Relaxed surfaces of Zr4N5 (I4/m)

Miller indices refer to the conventional cell with roughly a = 7.2 Å, c = 4.5 Å. A slab's termination, or an adsorbate's site, needn't be the most stable one. Unless it was free, the lattice is the bulk crystal's, which may come from another functional.

A (130) slab (25 N and 20 Zr atoms), relaxed in r2SCAN:
45
Lattice="4.4633 0 0 2.2317 11.4719 0 0 0 24.4823" pbc="T T F"
N 2.232 11.457 7.398
N 4.463 4.375 7.638
Zr 2.232 4.829 7.596
N 2.232 2.198 7.692
Zr 2.232 9.01 7.695
Zr 4.463 2.236 7.771
N 2.232 6.87 7.795
N 4.463 9.327 7.767
Zr 4.463 11.441 7.807
N 2.232 4.605 9.668
N 2.232 9.014 9.75
N 2.232 0.014 9.918
Zr 2.232 2.32 9.937
N 4.463 2.434 9.887
Zr 4.463 9.08 9.91
Zr 4.463 4.68 9.959
Zr 2.232 6.831 9.957
N 4.463 6.888 10.156
Zr 4.463 11.437 11.996
Zr 4.463 2.426 12.123
N 4.463 9.242 12.082
N 2.232 2.128 12.172
N 4.463 4.589 12.241
N 2.232 7.049 12.311
Zr 4.463 6.751 12.359
N 2.232 11.407 12.4
Zr 2.232 9.212 12.487
N 4.463 2.289 14.326
Zr 2.232 2.346 14.525
Zr 4.463 4.497 14.523
Zr 2.232 6.857 14.546
Zr 4.463 0.097 14.573
N 4.463 6.744 14.595
N 2.232 9.164 14.564
N 2.232 0.164 14.733
N 2.232 4.572 14.814
N 2.232 2.307 16.687
Zr 4.463 6.942 16.711
Zr 2.232 9.208 16.676
N 2.232 11.322 16.715
Zr 2.232 0.167 16.787
N 4.463 4.803 16.844
N 2.232 6.98 16.79
Zr 2.232 4.348 16.886
N 4.463 9.193 17.084

A (001) slab (25 N and 20 Zr atoms), relaxed in r2SCAN:
45
Lattice="7.2555 0 0 0 7.2555 0 0 0 23.9266" pbc="T T F"
N 3.628 3.628 7.294
N 2.384 0.8 7.575
Zr 4.413 1.47 7.579
N 6.456 2.384 7.575
Zr 1.47 2.843 7.579
Zr 5.785 4.413 7.579
N 0.8 4.871 7.575
Zr 2.843 5.785 7.579
N 4.871 6.456 7.575
N 4.427 1.353 9.674
N 1.353 2.828 9.674
N 5.902 4.427 9.674
N 2.828 5.902 9.674
N 0 0 9.787
Zr 2.095 0.729 9.758
Zr 6.527 2.095 9.758
Zr 0.729 5.16 9.758
Zr 5.16 6.527 9.758
N 2.324 0.784 11.963
Zr 4.377 1.534 11.963
N 6.471 2.324 11.963
Zr 1.534 2.879 11.963
N 3.628 3.628 11.963
Zr 5.722 4.377 11.963
N 0.784 4.931 11.963
Zr 2.879 5.722 11.963
N 4.931 6.471 11.963
N 0 0 14.14
Zr 2.095 0.729 14.168
Zr 6.527 2.095 14.168
Zr 0.729 5.16 14.168
Zr 5.16 6.527 14.168
N 4.427 1.353 14.252
N 1.353 2.828 14.252
N 5.902 4.427 14.252
N 2.828 5.902 14.252
Zr 4.413 1.47 16.347
Zr 1.47 2.843 16.347
Zr 5.785 4.413 16.347
Zr 2.843 5.785 16.347
N 2.384 0.8 16.352
N 6.456 2.384 16.352
N 0.8 4.871 16.352
N 4.871 6.456 16.352
N 3.628 3.628 16.632

A (100) slab (15 N and 12 Zr atoms), relaxed in r2SCAN:
27
Lattice="4.4633 0 0 0 7.2555 0 0 0 25.3115" pbc="T T F"
N 2.232 2.996 7.597
Zr 0 2.993 7.708
N 0 4.881 8.289
Zr 2.232 5.222 8.388
N 2.232 7.139 9.176
Zr 2.232 1.883 9.564
N 0 2.294 9.685
N 2.232 4.47 10.296
Zr 0 4.358 10.64
Zr 2.232 6.48 11.228
N 0 6.426 11.382
N 2.232 1.311 11.789
Zr 0 1.493 11.829
N 0 3.628 12.656
Zr 0 5.763 13.482
N 2.232 5.944 13.523
N 0 0.829 13.93
Zr 2.232 0.776 14.083
Zr 0 2.898 14.672
N 2.232 2.785 15.016
N 0 4.961 15.627
Zr 2.232 5.373 15.747
N 2.232 0.116 16.136
Zr 2.232 2.033 16.923
N 0 2.374 17.023
Zr 0 4.262 17.603
N 2.232 4.259 17.714
